Relaxed surfaces of SiGe3Te4 (R3m)

Miller indices refer to the conventional cell with roughly a = 8.3 Å, c = 10.7 Å. A slab's termination, or an adsorbate's site, needn't be the most stable one. Unless it was free, the lattice is the bulk crystal's, which may come from another functional.

A (11-20) slab with O added as an adsorbate (6 Ge, 1 O, 2 Si and 8 Te atoms), relaxed in r2SCAN+rVV10 with the first 10 atoms held:
17
Lattice="5.9816 0 0 0.4613 8.6085 0 0 0 22.536" pbc="T T F"
Te 6.069 2.206 5.861
Ge 3.356 2.276 6.12
Te 3.016 0.191 7.905
Si 0.341 0.515 7.945
Ge 0.356 4.105 7.882
Te 3.103 4.392 7.874
Ge 3.323 2.339 9.781
Te 0.131 2.294 9.98
Te 0.362 6.598 10.056
Ge 3.554 6.643 10.255
Ge 0.149 0.039 12.001
Te 2.905 0.187 12.099
Te 3.279 4.559 12.239
Si 0.8 5.129 12.268
O 5.829 3.901 12.375
Ge 3.588 6.714 13.941
Te 6.334 6.757 14.199

A (11-20) slab with S added as an adsorbate (6 Ge, 1 S, 2 Si and 8 Te atoms), relaxed in r2SCAN+rVV10 with the first 10 atoms held:
17
Lattice="5.9816 0 0 0.4613 8.6085 0 0 0 22.536" pbc="T T F"
Te 6.069 2.206 5.861
Ge 3.356 2.276 6.12
Te 3.016 0.191 7.905
Si 0.341 0.515 7.945
Ge 0.356 4.105 7.882
Te 3.103 4.392 7.874
Ge 3.323 2.339 9.781
Te 0.131 2.294 9.98
Te 0.362 6.598 10.056
Ge 3.554 6.643 10.255
Ge 0.177 0.103 11.993
Te 2.939 0.226 12.074
Te 3.339 4.653 12.264
Si 0.867 5.132 12.399
S 6.052 3.391 13.088
Ge 3.634 6.802 13.955
Te 0.404 6.877 14.202

A (11-20) slab with S added as an adsorbate (6 Ge, 1 S, 2 Si and 8 Te atoms), relaxed in r2SCAN+rVV10 with the first 10 atoms held:
17
Lattice="5.9816 0 0 0.4613 8.6085 0 0 0 22.536" pbc="T T F"
Te 6.069 2.206 5.861
Ge 3.356 2.276 6.12
Te 3.016 0.191 7.905
Si 0.341 0.515 7.945
Ge 0.356 4.105 7.882
Te 3.103 4.392 7.874
Ge 3.323 2.339 9.781
Te 0.131 2.294 9.98
Te 0.362 6.598 10.056
Ge 3.554 6.643 10.255
Te 3.061 0.313 12.096
Te 3.34 4.645 12.197
Si 0.866 5.124 12.307
Ge 0.339 0.913 12.4
S 0.194 3.311 13.236
Ge 3.682 6.815 13.895
Te 0.434 6.784 14.177

A (11-20) slab with S added as an adsorbate (6 Ge, 1 S, 2 Si and 8 Te atoms), relaxed in r2SCAN+rVV10 with the first 10 atoms held:
17
Lattice="5.9816 0 0 0.4613 8.6085 0 0 0 22.536" pbc="T T F"
Te 6.069 2.206 5.861
Ge 3.356 2.276 6.12
Te 3.016 0.191 7.905
Si 0.341 0.515 7.945
Ge 0.356 4.105 7.882
Te 3.103 4.392 7.874
Ge 3.323 2.339 9.781
Te 0.131 2.294 9.98
Te 0.362 6.598 10.056
Ge 3.554 6.643 10.255
Te 3.264 4.457 12.112
Si 0.653 4.824 12.149
Te 2.918 0.093 12.168
Ge 0.68 8.406 12.226
Ge 4.102 6.54 13.698
Te 0.677 6.503 14.292
S 3.058 6.558 15.55

A (11-20) slab with S added as an adsorbate (6 Ge, 1 S, 2 Si and 8 Te atoms), relaxed in r2SCAN+rVV10 with the first 10 atoms held:
17
Lattice="5.9816 0 0 0.4613 8.6085 0 0 0 22.536" pbc="T T F"
Te 6.069 2.206 5.861
Ge 3.356 2.276 6.12
Te 3.016 0.191 7.905
Si 0.341 0.515 7.945
Ge 0.356 4.105 7.882
Te 3.103 4.392 7.874
Ge 3.323 2.339 9.781
Te 0.131 2.294 9.98
Te 0.362 6.598 10.056
Ge 3.554 6.643 10.255
Te 2.99 0.132 12.155
Te 3.496 4.477 12.164
Si 6.13 4.866 12.215
Ge 6.173 8.414 12.238
Ge 2.639 6.591 13.651
Te 6.053 6.565 14.331
S 3.665 6.598 15.523

A (11-20) slab (6 Ge, 2 Si and 8 Te atoms), relaxed in r2SCAN+rVV10 with the first 10 atoms held:
16
Lattice="5.9816 0 0 0.4613 8.6085 0 0 0 22.536" pbc="T T F"
Te 6.069 2.206 5.861
Ge 3.356 2.276 6.12
Te 3.016 0.191 7.905
Si 0.341 0.515 7.945
Ge 0.356 4.105 7.882
Te 3.103 4.392 7.874
Ge 3.323 2.339 9.781
Te 0.131 2.294 9.98
Te 0.362 6.598 10.056
Ge 3.554 6.643 10.255
Te 3.254 4.487 12.123
Si 0.576 4.797 12.085
Te 2.893 0.094 12.164
Ge 0.59 8.43 12.159
Ge 3.586 6.577 13.927
Te 6.303 6.502 14.171

A (11-20) slab (6 Ge, 2 Si and 8 Te atoms), relaxed in HSE06+D4 with the first 10 atoms held:
16
Lattice="5.9816 0 0 0.4613 8.6085 0 0 0 22.536" pbc="T T F"
Te 6.069 2.206 5.861
Ge 3.356 2.276 6.12
Te 3.016 0.191 7.905
Si 0.341 0.515 7.945
Ge 0.356 4.105 7.882
Te 3.103 4.392 7.874
Ge 3.323 2.339 9.781
Te 0.131 2.294 9.98
Te 0.362 6.598 10.056
Ge 3.554 6.643 10.255
Si 0.566 4.816 12.076
Te 2.867 0.085 12.194
Te 3.229 4.504 12.167
Ge 0.578 8.422 12.151
Ge 3.575 6.58 13.944
Te 6.298 6.499 14.152

A (11-20) slab with O added as an adsorbate (6 Ge, 1 O, 2 Si and 8 Te atoms), relaxed in HSE06+D4 with the first 10 atoms held:
17
Lattice="5.9816 0 0 0.4613 8.6085 0 0 0 22.536" pbc="T T F"
Te 6.069 2.206 5.861
Ge 3.356 2.276 6.12
Te 3.016 0.191 7.905
Si 0.341 0.515 7.945
Ge 0.356 4.105 7.882
Te 3.103 4.392 7.874
Ge 3.323 2.339 9.781
Te 0.131 2.294 9.98
Te 0.362 6.598 10.056
Ge 3.554 6.643 10.255
Ge 0.137 0.017 12.04
Te 2.864 0.161 12.164
O 5.787 3.909 12.334
Te 3.239 4.555 12.266
Si 0.772 5.122 12.253
Ge 3.542 6.688 13.966
Te 6.293 6.705 14.203
